Relaxed structures: P-6m2 MoP(10-10) on Fm-3m NbN(100)

1 cell of MoP(10-10) on 1 of NbN(100), with [1-210] along [011]; the film is strained by −2.1% and −3.6% in the plane and +1.8% along its normal. The learned potential PET-MAD placed the film on the substrate, for up to three pairs of terminations. DFT then relaxed up to 6 Å on each side of the interface, with the rest of the substrate held and the rest of the film rigid, and the same atoms of each slab alone.

The interface (5 Mo, 6 N, 6 Nb and 5 P atoms), relaxed in r2SCAN+rVV10:
22
Lattice="3.1143 0 0 0 3.1143 0 0 0 40.32" pbc="T T F"
N 0.008 0.002 7.335
Nb 1.563 1.558 7.61
Nb 0.001 0.001 9.533
N 1.558 1.559 9.721
N 0 0 11.886
Nb 1.557 1.557 11.886
N 1.553 1.57 14.005
Nb 3.11 0.014 14.198
Nb 1.553 1.558 16.249
N 3.11 0.002 16.461
N 1.552 1.561 18.354
Nb 3.109 0.007 18.876
P 3.109 1.564 20.833
Mo 1.552 0.007 21.784
P 1.552 1.565 23.674
Mo 3.11 0.008 24.667
P 3.11 1.565 26.539
Mo 1.552 0.009 27.513
P 1.552 1.567 29.385
Mo 3.11 0.012 30.355
P 3.108 1.568 32.257
Mo 1.55 0.013 33.039

The strained slab of P-6m2 MoP(10-10) alone (5 Mo and 5 P atoms), relaxed in r2SCAN+rVV10:
10
Lattice="3.1143 0 0 0 3.1143 0 0 0 25.6" pbc="T T F"
P 3.111 1.568 6.569
Mo 1.554 0.011 7.702
P 1.554 1.568 9.525
Mo 3.111 0.011 10.519
P 3.111 1.568 12.389
Mo 1.554 0.012 13.362
P 1.554 1.57 15.234
Mo 3.111 0.015 16.204
P 3.11 1.571 18.107
Mo 1.551 0.016 18.889
